Relaxed structures: P21212 Pd7Se4(100) on P-3m1 Sb2Te(0001)

3 cells of Pd7Se4(100) on 10 of Sb2Te(0001), with [01-1] along [5-4-10]; the film is strained by +1.6% and −3.3% in the plane and +1.8% along its normal. The learned potential PET-MAD placed the film on the substrate, for up to three pairs of terminations. DFT then relaxed up to 6 Å on each side of the interface, with the rest of the substrate held and the rest of the film rigid, and the same atoms of each slab alone.

The interface (84 Pd, 60 Sb, 48 Se and 30 Te atoms), relaxed in r2SCAN+rVV10:
222
Lattice="-2.1579 11.2126 0 -12.9472 -7.4751 0 0 0 43.2" pbc="T T F"
Te -12.947 -4.982 6.574
Te -8.631 -4.982 6.574
Te -10.789 -1.245 6.574
Te -6.473 -1.245 6.574
Te -2.158 -1.245 6.574
Te -12.947 2.493 6.574
Te -8.631 2.493 6.574
Te -4.315 2.493 6.574
Te -6.473 6.23 6.574
Te -2.158 6.23 6.574
Sb -10.785 -6.225 8.252
Sb -12.943 -2.487 8.252
Sb -8.627 -2.487 8.252
Sb -4.311 -2.487 8.252
Sb -10.785 1.25 8.252
Sb -6.469 1.25 8.252
Sb -2.153 1.25 8.252
Sb -8.627 4.988 8.252
Sb -4.311 4.988 8.252
Sb -2.153 8.726 8.252
Te -10.789 -3.736 10.216
Te -6.473 -3.736 10.216
Te -12.947 0.002 10.216
Te -8.631 0.002 10.216
Te -4.315 0.002 10.216
Te 0.001 0.002 10.216
Te -10.789 3.739 10.216
Te -6.473 3.739 10.216
Te -2.157 3.739 10.216
Te -4.315 7.477 10.216
Sb -12.947 -4.983 12.135
Sb -8.631 -4.983 12.135
Sb -10.789 -1.246 12.135
Sb -6.474 -1.246 12.135
Sb -2.158 -1.246 12.135
Sb -12.947 2.492 12.135
Sb -8.632 2.492 12.135
Sb -4.316 2.492 12.135
Sb -6.474 6.229 12.135
Sb -2.158 6.229 12.135
Te -10.789 -6.229 13.826
Te -12.947 -2.492 13.826
Te -8.632 -2.492 13.826
Te -4.316 -2.492 13.826
Te -10.789 1.246 13.826
Te -6.474 1.246 13.826
Te -2.158 1.246 13.826
Te -8.632 4.983 13.826
Te -4.316 4.983 13.826
Te -2.158 8.721 13.826
Sb -10.789 -3.738 16.376
Sb -6.474 -3.737 16.376
Sb -12.947 0 16.376
Sb -8.632 0 16.376
Sb -4.316 0 16.376
Sb 0 0 16.376
Sb -10.789 3.738 16.376
Sb -6.474 3.737 16.376
Sb -2.158 3.737 16.376
Sb -4.316 7.475 16.376
Sb -12.962 -5.017 17.917
Sb -8.644 -4.969 17.9
Sb -10.801 -1.248 17.908
Sb -6.466 -1.232 17.886
Sb -2.141 -1.226 17.907
Sb -12.937 2.486 17.906
Sb -8.619 2.491 17.921
Sb -4.279 2.479 17.929
Sb -6.469 6.223 17.932
Sb -2.172 6.227 17.911
Sb -4.404 4.913 19.974
Sb -12.964 -2.672 20.076
Sb -8.596 -2.352 20.098
Sb -2.148 1.219 20.132
Sb -4.157 -2.341 20.163
Sb -10.831 1.298 20.15
Sb -8.896 4.987 20.236
Sb -2.117 8.701 20.227
Sb -6.42 1.121 20.304
Sb -11.266 -6.294 20.658
Sb -12.875 -0.185 21.449
Sb -6.369 -3.604 21.462
Sb -6.616 3.736 21.535
Sb -10.679 -3.657 21.61
Sb -4.259 7.336 21.558
Sb -8.646 0.066 21.799
Sb -2.285 4.081 21.849
Pd -0.502 1.403 22.148
Sb -11.559 3.227 22.25
Sb -4.811 -0.462 22.293
Pd -3.273 1.694 22.432
Pd -9.012 4.089 22.761
Sb -2.328 10.115 22.792
Pd -6.88 -1.605 23.408
Se -10.518 5.976 23.712
Pd -11.85 -0.281 23.785
Pd -3.138 5.79 23.816
Se -13.114 -4.105 23.872
Se -5.277 4.594 23.861
Pd -4.043 8.486 23.856
Pd -8.309 6.924 23.982
Pd -11.011 -2.946 24.091
Pd -13.117 2.157 24.198
Pd -3.073 -0.343 24.325
Pd -8.033 0.715 24.293
Se -8.9 -1.965 24.823
Se -14.013 -0.817 24.826
Pd -10.907 3.828 24.936
Se -6.2 7.82 24.859
Pd -0.804 1.302 25.048
Se -3.315 2.092 24.975
Se -8.312 3.111 24.964
Pd -5.819 2.53 25.067
Se -13.414 4.536 25.167
Pd -1.748 4.101 25.583
Pd -6.816 5.298 25.577
Pd -9.679 -4.722 25.668
Pd -5.216 -1.546 25.763
Pd -10.161 -0.24 25.901
Pd -2.169 8.483 25.866
Pd -7.394 -3.262 26.225
Pd -12.36 -1.96 26.225
Se -11.604 1.627 26.196
Pd -4.438 6.723 26.178
Se -3.68 10.328 26.233
Se -6.509 0.388 26.252
Pd -9.529 2.555 27.148
Pd -4.427 1.31 27.182
Pd -14.524 3.808 27.232
Se -11.159 -3.762 27.33
Se -3.233 4.944 27.301
Se -8.279 6.172 27.305
Pd -13.327 -4.798 27.589
Pd -5.407 3.908 27.593
Pd -10.426 5.126 27.605
Pd -3.284 -1.036 27.915
Pd -8.279 0.245 27.942
Pd -13.309 1.469 27.943
Pd -5.528 -2.822 28.458
Se -8.041 -2.237 28.469
Pd -10.553 -1.569 28.498
Se -13.085 -0.993 28.484
Se -2.432 1.773 28.477
Se -7.494 3.002 28.453
Se -12.498 4.261 28.502
Pd -2.644 7.144 28.471
Se -5.15 7.716 28.451
Pd -9.589 -4.232 29.136
Pd -1.677 4.489 29.136
Pd -6.712 5.734 29.136
Pd -1.111 0.012 29.386
Pd -6.146 1.258 29.386
Pd -11.181 2.503 29.386
Pd -11.891 -5.703 29.831
Se -4.844 -0.683 29.767
Se -9.879 0.563 29.767
Pd -3.979 3.018 29.831
Pd -9.014 4.264 29.831
Se -1.967 9.284 29.767
Pd -6.935 -1.592 30.697
Pd -11.97 -0.346 30.697
Pd -4.057 8.375 30.697
Se -13.183 -3.913 30.846
Se -5.271 4.808 30.846
Se -10.306 6.053 30.846
Pd -11.026 -2.893 31.15
Pd -3.114 5.828 31.15
Pd -8.149 7.074 31.15
Pd -3.087 -0.49 31.457
Pd -8.122 0.756 31.457
Pd -13.157 2.002 31.457
Se -8.978 -1.933 31.952
Se -14.013 -0.687 31.952
Pd -0.809 1.282 32.018
Se -3.3 1.962 32.028
Pd -5.844 2.527 32.018
Se -8.335 3.208 32.028
Pd -10.879 3.773 32.018
Se -13.37 4.454 32.028
Se -6.101 8.034 31.952
Pd -9.73 -4.771 32.673
Pd -1.818 3.95 32.673
Pd -6.853 5.196 32.673
Pd -5.28 -1.459 32.918
Pd -10.315 -0.213 32.918
Pd -2.403 8.508 32.918
Pd -7.507 -3.223 33.322
Pd -12.542 -1.977 33.322
Pd -4.63 6.744 33.322
Se -1.507 -0.746 33.397
Se -6.542 0.499 33.397
Se -11.577 1.745 33.397
Pd -4.289 1.336 34.242
Pd -9.324 2.582 34.242
Pd -14.359 3.828 34.242
Se -11.32 -3.855 34.266
Se -3.408 4.866 34.266
Se -8.443 6.111 34.266
Pd -13.374 -5.01 34.666
Pd -5.462 3.711 34.666
Pd -10.497 4.957 34.666
Pd -3.426 -1.099 34.982
Pd -8.461 0.147 34.982
Pd -13.496 1.393 34.982
Pd -5.708 -2.863 35.437
Pd -10.743 -1.617 35.437
Pd -2.831 7.104 35.437
Se -8.17 -2.333 35.565
Se -13.205 -1.087 35.565
Se -5.293 7.634 35.565
Se -2.507 1.986 35.847
Se -7.542 3.232 35.847
Se -12.577 4.477 35.847
Pd -9.608 -4.296 35.884
Pd -1.696 4.425 35.884
Pd -6.731 5.67 35.884
Pd -1.19 -0.068 36.093
Pd -6.225 1.177 36.093
Pd -11.26 2.423 36.093
Se -5.097 -0.842 36.69
Se -10.132 0.404 36.69
Se -2.22 9.125 36.69

The strained slab of P21212 Pd7Se4(100) alone (84 Pd and 48 Se atoms), relaxed in r2SCAN+rVV10:
132
Lattice="-2.1579 11.2126 0 -12.9472 -7.4751 0 0 0 26.88" pbc="T T F"
Pd -11.156 -5.34 6.654
Pd -3.242 3.384 6.654
Pd -8.277 4.63 6.654
Se -13.449 -4.211 6.939
Se -5.535 4.512 6.939
Se -10.572 5.755 6.938
Pd -11.423 -2.844 7.558
Pd -3.509 5.881 7.559
Pd -8.548 7.126 7.558
Pd -6.973 -1.433 7.677
Pd -12.005 -0.191 7.672
Pd -4.096 8.533 7.677
Se -9.171 -2.16 8.233
Se -14.203 -0.911 8.234
Pd -3.128 -0.286 8.193
Pd -8.164 0.96 8.195
Pd -13.192 2.201 8.192
Se -6.294 7.808 8.232
Pd -0.711 1.307 8.534
Pd -5.745 2.554 8.533
Pd -10.778 3.799 8.534
Se -3.275 2.069 8.664
Se -8.309 3.316 8.664
Se -13.346 4.557 8.663
Pd -9.648 -4.635 8.991
Pd -1.735 4.088 8.992
Pd -6.77 5.335 8.991
Pd -5.054 -1.623 9.539
Pd -10.091 -0.378 9.538
Pd -2.176 8.347 9.539
Se -6.459 0.308 9.767
Se -11.492 1.554 9.77
Se -3.583 10.276 9.767
Pd -7.451 -3.197 9.863
Pd -12.485 -1.951 9.862
Pd -4.572 6.771 9.863
Se -11.096 -3.746 10.798
Pd -4.427 1.329 10.76
Pd -9.46 2.575 10.761
Pd -14.497 3.82 10.761
Se -3.184 4.976 10.798
Se -8.219 6.222 10.798
Pd -13.273 -4.778 11.104
Pd -5.36 3.944 11.104
Pd -10.396 5.189 11.104
Pd -3.186 -1.023 11.499
Pd -8.221 0.222 11.499
Pd -13.255 1.468 11.5
Se -2.385 1.787 12.031
Se -7.419 3.033 12.031
Se -12.455 4.279 12.031
Pd -5.515 -2.842 12.054
Se -8.066 -2.25 12.081
Pd -10.549 -1.597 12.054
Se -13.101 -1.005 12.081
Pd -2.637 7.125 12.054
Se -5.189 7.717 12.081
Pd -9.57 -4.237 12.688
Pd -1.657 4.484 12.688
Pd -6.692 5.729 12.688
Pd -1.091 0.007 12.938
Pd -6.126 1.253 12.938
Pd -11.161 2.498 12.938
Se -4.825 -0.688 13.319
Se -9.86 0.558 13.319
Se -1.948 9.279 13.319
Pd -11.871 -5.708 13.383
Pd -3.959 3.013 13.383
Pd -8.994 4.259 13.383
Pd -6.915 -1.596 14.25
Pd -11.95 -0.351 14.25
Pd -4.038 8.37 14.25
Se -13.163 -3.918 14.398
Se -5.251 4.803 14.398
Se -10.286 6.049 14.398
Pd -11.007 -2.898 14.702
Pd -3.095 5.823 14.702
Pd -8.13 7.069 14.702
Pd -3.067 -0.495 15.009
Pd -8.102 0.751 15.009
Pd -13.137 1.997 15.009
Se -8.959 -1.938 15.505
Se -13.994 -0.692 15.505
Se -6.082 8.029 15.505
Pd -0.789 1.277 15.57
Se -3.281 1.957 15.58
Pd -5.824 2.523 15.57
Se -8.316 3.203 15.58
Pd -10.859 3.768 15.57
Se -13.351 4.449 15.58
Pd -9.71 -4.776 16.225
Pd -1.798 3.945 16.225
Pd -6.833 5.191 16.225
Pd -5.26 -1.464 16.47
Pd -10.295 -0.218 16.47
Pd -2.383 8.503 16.47
Pd -7.488 -3.228 16.874
Pd -12.523 -1.982 16.874
Se -1.488 -0.751 16.949
Se -6.523 0.495 16.949
Se -11.558 1.741 16.949
Pd -4.611 6.739 16.874
Se -11.3 -3.86 17.818
Pd -4.269 1.331 17.794
Pd -9.304 2.577 17.794
Pd -14.339 3.823 17.794
Se -3.388 4.861 17.818
Se -8.423 6.107 17.818
Pd -13.354 -5.015 18.218
Pd -5.442 3.706 18.218
Pd -10.477 4.952 18.218
Pd -3.407 -1.104 18.534
Pd -8.442 0.142 18.534
Pd -13.477 1.388 18.534
Pd -5.689 -2.868 18.989
Pd -10.724 -1.622 18.989
Pd -2.812 7.099 18.989
Se -8.15 -2.338 19.117
Se -13.185 -1.092 19.117
Se -5.273 7.629 19.117
Pd -9.588 -4.301 19.436
Se -2.488 1.981 19.4
Se -7.523 3.227 19.4
Pd -1.676 4.42 19.436
Se -12.558 4.473 19.4
Pd -6.711 5.665 19.436
Pd -1.171 -0.073 19.645
Pd -6.206 1.172 19.645
Pd -11.241 2.418 19.645
Se -5.077 -0.847 20.242
Se -10.112 0.399 20.242
Se -2.2 9.12 20.242

The interface (84 Pd, 60 Sb, 48 Se and 30 Te atoms), relaxed in r2SCAN+rVV10:
222
Lattice="-2.1579 11.2126 0 -12.9472 -7.4751 0 0 0 43.2" pbc="T T F"
Sb -12.943 -7.472 6.517
Sb -10.785 -3.735 6.517
Sb -6.469 -3.735 6.517
Sb -12.943 0.003 6.517
Sb -8.627 0.003 6.517
Sb -4.311 0.003 6.517
Sb -10.785 3.74 6.517
Sb -6.469 3.74 6.517
Sb -2.154 3.74 6.517
Sb -4.311 7.478 6.517
Sb -12.942 -4.976 8.033
Sb -8.626 -4.976 8.033
Sb -10.784 -1.238 8.033
Sb -6.468 -1.238 8.033
Sb -2.153 -1.238 8.033
Sb -12.942 2.499 8.033
Sb -8.626 2.499 8.033
Sb -4.31 2.499 8.033
Sb -6.468 6.237 8.033
Sb -2.152 6.237 8.033
Sb -10.793 -6.232 10.334
Sb -12.951 -2.494 10.334
Sb -8.635 -2.494 10.334
Sb -4.319 -2.494 10.334
Sb -10.793 1.243 10.334
Sb -6.477 1.243 10.334
Sb -2.162 1.243 10.334
Sb -8.635 4.981 10.334
Sb -4.319 4.981 10.334
Sb -2.162 8.718 10.334
Sb -10.789 -3.738 11.848
Sb -6.474 -3.737 11.848
Sb -12.947 0 11.848
Sb -8.632 0 11.848
Sb -4.316 0 11.848
Sb 0 0 11.848
Sb -10.789 3.738 11.848
Sb -6.474 3.737 11.848
Sb -2.158 3.737 11.848
Sb -4.316 7.475 11.848
Te -12.947 -4.983 14.399
Te -8.631 -4.983 14.399
Te -10.789 -1.246 14.399
Te -6.474 -1.246 14.399
Te -2.158 -1.246 14.399
Te -12.947 2.492 14.399
Te -8.632 2.492 14.399
Te -4.316 2.492 14.399
Te -6.474 6.229 14.399
Te -2.158 6.229 14.399
Sb -10.789 -6.229 16.09
Sb -12.947 -2.492 16.09
Sb -8.632 -2.492 16.09
Sb -4.316 -2.492 16.09
Sb -10.789 1.246 16.09
Sb -6.474 1.246 16.09
Sb -2.158 1.246 16.09
Sb -8.632 4.983 16.09
Sb -4.316 4.983 16.09
Sb -2.158 8.721 16.09
Te -12.952 -0.098 17.944
Te -6.441 3.782 17.904
Te -10.774 -3.715 17.991
Te -8.663 0.067 18.049
Te -4.383 0.091 17.993
Te -10.787 3.704 18
Te -2.083 3.81 17.961
Te -2.159 11.185 18.028
Te -4.318 7.402 18.093
Te -8.622 7.46 18.097
Sb -12.803 2.378 19.776
Sb -8.525 2.505 19.824
Sb -4.352 9.901 19.762
Sb -12.97 -4.983 19.925
Sb -8.754 -4.94 19.94
Sb -4.198 2.658 19.903
Sb -6.597 6.206 20.052
Sb -6.56 -1.321 20.222
Sb -11.048 -1.28 20.578
Sb -1.806 6.524 21.163
Te -12.913 4.761 21.416
Te -2.186 1.254 21.53
Te -6.267 1.381 21.493
Te -10.552 1.361 21.59
Te -6.476 8.646 21.629
Te -2.348 9.299 21.804
Te -8.843 5.082 21.947
Te -9.187 -3.041 22.153
Te -4.764 4.776 22.215
Te -12.802 -3.64 22.678
Pd -12.659 -1.049 22.73
Pd -3.837 7.215 22.71
Pd -6.783 -2.188 22.773
Pd -6.852 3.805 23.494
Pd -11.278 5.025 23.47
Se -8.132 -0.067 23.795
Pd -1.819 2.609 23.772
Se -13.069 1.224 23.885
Se -2.83 -1.123 24.023
Pd -0.665 -0.002 24.08
Pd -6.013 1.089 24.11
Pd -10.913 2.307 24.079
Pd -7.853 6.239 24.215
Pd -10.75 -3.962 24.311
Pd -2.974 5.036 24.279
Se -11.419 -6.511 24.772
Se -3.882 2.002 24.934
Se -8.786 3.227 24.884
Se -11.123 -1.412 24.995
Se -5.991 -2.641 25.118
Pd -8.602 -2.119 25.066
Pd -5.612 7.955 25.088
Pd -13.706 -0.826 25.238
Se -3.169 7.403 25.188
Pd -4.486 -0.559 25.672
Pd -9.55 0.558 25.657
Pd -14.523 1.919 25.7
Pd -5.12 3.839 25.765
Pd -9.961 5.07 25.833
Pd -12.865 -4.913 25.885
Pd -12.183 3.349 26.224
Se -1.441 4.405 26.207
Se -6.436 5.766 26.209
Se -9.235 -4.29 26.3
Pd -2.167 0.853 26.276
Pd -7.256 2.044 26.318
Pd -7.17 -3.304 27.236
Pd -12.258 -2.167 27.194
Pd -4.34 6.627 27.249
Se -11.022 1.516 27.35
Se -6.002 0.268 27.386
Se -3.067 10.295 27.367
Pd -8.168 -0.769 27.667
Pd -13.18 0.473 27.68
Pd -5.237 9.245 27.652
Pd -3.155 4.286 27.94
Pd -11.003 -4.443 27.996
Pd -8.152 5.568 27.96
Se -5.151 -2.878 28.525
Se -10.25 -1.678 28.502
Pd -0.33 1.265 28.514
Se -2.859 1.831 28.509
Pd -5.386 2.507 28.507
Se -7.913 3.09 28.527
Pd -10.403 3.74 28.52
Se -12.92 4.306 28.491
Se -2.311 7.054 28.527
Pd -4.406 -0.165 29.184
Pd -9.441 1.081 29.184
Pd -14.476 2.326 29.184
Pd -8.875 -3.396 29.434
Pd -13.91 -2.151 29.434
Pd -5.998 6.57 29.434
Se -12.609 -4.091 29.815
Se -4.696 4.63 29.815
Se -9.731 5.876 29.815
Pd -6.708 -1.636 29.879
Pd -11.743 -0.39 29.879
Pd -3.831 8.331 29.879
Pd -1.752 2.475 30.745
Pd -6.787 3.721 30.745
Pd -11.822 4.967 30.745
Se -2.965 -1.092 30.894
Se -8 0.154 30.894
Se -13.035 1.399 30.894
Pd -0.809 -0.072 31.198
Pd -5.844 1.174 31.198
Pd -10.879 2.42 31.198
Pd -10.851 -3.898 31.505
Pd -2.939 4.823 31.505
Pd -7.974 6.069 31.505
Se -11.708 -6.587 32.001
Se -3.796 2.134 32.001
Se -8.831 3.38 32.001
Se -6.03 -2.692 32.076
Pd -8.573 -2.126 32.066
Se -11.065 -1.446 32.076
Pd -13.608 -0.881 32.066
Se -3.152 7.275 32.076
Pd -5.696 7.84 32.066
Pd -4.547 -0.704 32.721
Pd -9.582 0.542 32.721
Pd -14.617 1.787 32.721
Pd -13.044 -4.867 32.966
Pd -5.132 3.854 32.966
Pd -10.167 5.1 32.966
Se -9.272 -4.154 33.445
Pd -2.324 0.844 33.37
Pd -7.359 2.09 33.37
Pd -12.395 3.335 33.37
Se -1.359 4.566 33.445
Se -6.394 5.812 33.445
Pd -7.018 -3.318 34.29
Pd -12.053 -2.072 34.29
Se -6.137 0.212 34.314
Se -11.172 1.458 34.314
Pd -4.141 6.649 34.29
Se -3.26 10.178 34.314
Pd -8.191 -0.943 34.714
Pd -13.226 0.303 34.714
Pd -5.314 9.024 34.714
Pd -11.191 -4.507 35.03
Pd -3.278 4.214 35.03
Pd -8.313 5.46 35.03
Pd -0.525 1.204 35.485
Pd -5.56 2.45 35.485
Pd -10.595 3.696 35.485
Se -2.987 1.734 35.613
Se -8.022 2.98 35.613
Se -13.057 4.226 35.613
Se -5.237 -2.668 35.896
Se -10.272 -1.422 35.896
Pd -4.425 -0.229 35.932
Pd -9.46 1.017 35.932
Pd -14.495 2.262 35.932
Se -2.36 7.299 35.896
Pd -8.954 -3.477 36.141
Pd -1.042 5.244 36.141
Pd -6.077 6.49 36.141
Se -12.861 -4.25 36.738
Se -4.949 4.471 36.738
Se -9.984 5.717 36.738

The interface (84 Pd, 60 Sb, 48 Se and 30 Te atoms), relaxed in r2SCAN+rVV10:
222
Lattice="-2.1579 11.2126 0 -12.9472 -7.4751 0 0 0 43.2" pbc="T T F"
Te -12.947 -4.982 6.644
Te -8.631 -4.982 6.644
Te -10.789 -1.245 6.644
Te -6.473 -1.245 6.644
Te -2.158 -1.245 6.644
Te -12.947 2.493 6.644
Te -8.631 2.493 6.644
Te -4.315 2.493 6.644
Te -6.473 6.23 6.644
Te -2.158 6.23 6.644
Sb -10.785 -6.225 8.322
Sb -12.943 -2.487 8.322
Sb -8.627 -2.487 8.322
Sb -4.311 -2.487 8.322
Sb -10.785 1.25 8.322
Sb -6.469 1.25 8.322
Sb -2.153 1.25 8.322
Sb -8.627 4.988 8.322
Sb -4.311 4.988 8.322
Sb -2.153 8.726 8.322
Te -10.789 -3.736 10.285
Te -6.473 -3.736 10.285
Te -12.947 0.002 10.285
Te -8.631 0.002 10.285
Te -4.315 0.002 10.285
Te 0.001 0.002 10.285
Te -10.789 3.739 10.285
Te -6.473 3.739 10.285
Te -2.157 3.739 10.285
Te -4.315 7.477 10.285
Sb -12.947 -4.983 12.205
Sb -8.631 -4.983 12.205
Sb -10.789 -1.246 12.205
Sb -6.474 -1.246 12.205
Sb -2.158 -1.246 12.205
Sb -12.947 2.492 12.205
Sb -8.632 2.492 12.205
Sb -4.316 2.492 12.205
Sb -6.474 6.229 12.205
Sb -2.158 6.229 12.205
Te -10.789 -6.229 13.895
Te -12.947 -2.492 13.895
Te -8.632 -2.492 13.895
Te -4.316 -2.492 13.895
Te -10.789 1.246 13.895
Te -6.474 1.246 13.895
Te -2.158 1.246 13.895
Te -8.632 4.983 13.895
Te -4.316 4.983 13.895
Te -2.158 8.721 13.895
Sb -10.789 -3.738 16.446
Sb -6.474 -3.737 16.446
Sb -12.947 0 16.446
Sb -8.632 0 16.446
Sb -4.316 0 16.446
Sb 0 0 16.446
Sb -10.789 3.738 16.446
Sb -6.474 3.737 16.446
Sb -2.158 3.737 16.446
Sb -4.316 7.475 16.446
Sb -4.331 2.483 17.941
Sb -12.95 -5.004 17.978
Sb -8.642 -4.974 17.985
Sb -10.811 -1.256 17.962
Sb -6.485 -1.26 17.982
Sb -2.163 -1.236 18
Sb -12.954 2.502 17.985
Sb -8.671 2.492 17.988
Sb -6.466 6.212 17.975
Sb -2.141 6.207 17.985
Sb -10.804 1.328 20.076
Sb -6.468 1.382 20.089
Sb -2.261 1.409 20.126
Sb -12.816 -2.639 20.178
Sb -8.52 -2.496 20.228
Sb -10.784 -6.103 20.311
Sb -4.139 4.946 20.291
Sb -8.589 5.087 20.489
Sb -1.986 8.541 20.463
Sb -6.391 8.475 20.604
Sb -0.178 -0.021 21.41
Sb -8.677 0.086 21.544
Sb -4.428 -0.011 21.6
Sb -10.856 3.682 21.782
Sb -6.352 3.73 21.803
Sb -12.501 -0.411 21.942
Sb -2 3.842 21.905
Sb -10.612 -3.534 22.03
Sb -4.18 7.199 22.055
Sb -6.765 -3.712 22.258
Pd -1.819 7.951 23.143
Pd -4.865 -2.173 23.211
Pd -10.307 -1.051 23.338
Se -8.434 2.864 23.725
Se -3.767 1.748 23.772
Pd -10.628 1.789 23.809
Se -13.473 4.179 23.788
Pd -13.649 -2.017 23.948
Pd -5.848 0.421 23.947
Pd -2.704 10.574 23.9
Pd -8.628 -3.303 24.133
Pd -5.719 6.817 24.165
Se -7.964 -0.699 24.563
Se -4.909 9.595 24.557
Se -12.796 0.969 24.757
Pd -2.948 3.859 24.816
Se -5.435 4.44 24.826
Pd -10.885 -4.918 24.858
Se -13.368 -4.373 24.903
Pd -7.956 4.985 24.913
Se -10.47 5.503 24.866
Pd -2.071 1.087 25.38
Pd -7.023 2.21 25.517
Pd -12.013 3.46 25.525
Pd -3.513 7.875 25.471
Pd -6.478 -2.218 25.601
Pd -11.637 -0.891 25.704
Pd -4.305 -0.458 26.045
Pd -9.342 0.743 25.983
Se -2.204 5.967 26
Se -10.231 -2.793 26.111
Pd -14.416 2.117 26.109
Se -7.279 7.12 26.093
Pd -4.282 5.008 26.993
Pd -9.405 6.207 27.019
Pd -12.29 -3.756 27.071
Se -0.581 0.173 27.089
Se -5.537 1.319 27.172
Se -10.507 2.54 27.177
Pd -11.326 -6.333 27.412
Pd -3.399 2.396 27.431
Pd -8.381 3.641 27.46
Pd -8.401 -2.654 27.742
Pd -5.472 7.305 27.716
Pd -13.456 -1.396 27.76
Se -3.622 -1.451 28.279
Pd -6.147 -0.868 28.297
Se -8.66 -0.198 28.276
Pd -11.174 0.394 28.327
Se -13.707 1.072 28.326
Se -1.341 3.261 28.332
Se -6.302 4.544 28.287
Se -11.408 5.741 28.311
Pd -3.279 9.124 28.293
Pd -2.071 0.563 28.962
Pd -7.106 1.809 28.962
Pd -12.141 3.055 28.962
Pd -10.544 -3.685 29.213
Pd -2.632 5.036 29.213
Pd -7.667 6.281 29.213
Se -6.823 -2.994 29.593
Se -11.858 -1.749 29.593
Se -3.945 6.972 29.593
Pd -12.711 -5.447 29.662
Pd -4.799 3.273 29.662
Pd -9.834 4.519 29.662
Pd -4.738 -2.079 30.524
Pd -9.773 -0.833 30.524
Pd -1.861 7.888 30.524
Se -3.514 1.482 30.679
Se -8.549 2.728 30.679
Se -13.584 3.974 30.679
Pd -5.678 0.467 30.979
Pd -10.713 1.713 30.979
Pd -2.801 10.434 30.979
Pd -8.579 -3.178 31.289
Pd -13.614 -1.932 31.289
Pd -5.701 6.789 31.289
Pd -10.841 -4.952 31.829
Se -7.731 -0.49 31.795
Se -12.766 0.755 31.795
Pd -2.929 3.769 31.829
Pd -7.964 5.015 31.829
Se -4.854 9.476 31.795
Se -13.365 -4.369 31.88
Se -5.453 4.352 31.88
Se -10.488 5.598 31.88
Pd -1.913 1.084 32.469
Pd -6.948 2.33 32.469
Pd -11.983 3.576 32.469
Pd -6.394 -2.207 32.77
Pd -11.429 -0.961 32.77
Pd -3.516 7.76 32.77
Se -10.153 -2.916 33.215
Pd -4.171 -0.436 33.166
Pd -9.206 0.809 33.166
Pd -14.241 2.055 33.166
Se -2.241 5.805 33.215
Se -7.276 7.051 33.215
Pd -12.373 -3.738 34.106
Se -0.416 0.158 34.127
Se -5.451 1.404 34.127
Se -10.486 2.649 34.127
Pd -4.46 4.983 34.106
Pd -9.495 6.229 34.106
Pd -11.228 -6.253 34.327
Pd -3.316 2.467 34.327
Pd -8.351 3.713 34.327
Pd -8.306 -2.563 34.862
Pd -13.341 -1.317 34.862
Pd -5.429 7.404 34.862
Pd -6.01 -0.808 35.302
Pd -11.045 0.438 35.302
Pd -3.133 9.159 35.302
Se -3.526 -1.298 35.419
Se -8.561 -0.053 35.419
Se -13.597 1.193 35.419
Se -1.365 3.167 35.649
Se -6.4 4.413 35.649
Se -11.435 5.658 35.649
Pd -2.047 0.654 35.852
Pd -7.082 1.9 35.852
Pd -12.117 3.145 35.852
Pd -10.525 -3.507 36.105
Pd -2.613 5.214 36.105
Pd -7.648 6.46 36.105
Pd -12.401 -5.439 36.537
Pd -4.489 3.282 36.537
Pd -9.524 4.527 36.537
Se -6.686 -2.759 36.631
Se -11.721 -1.513 36.631
Se -3.809 7.208 36.631
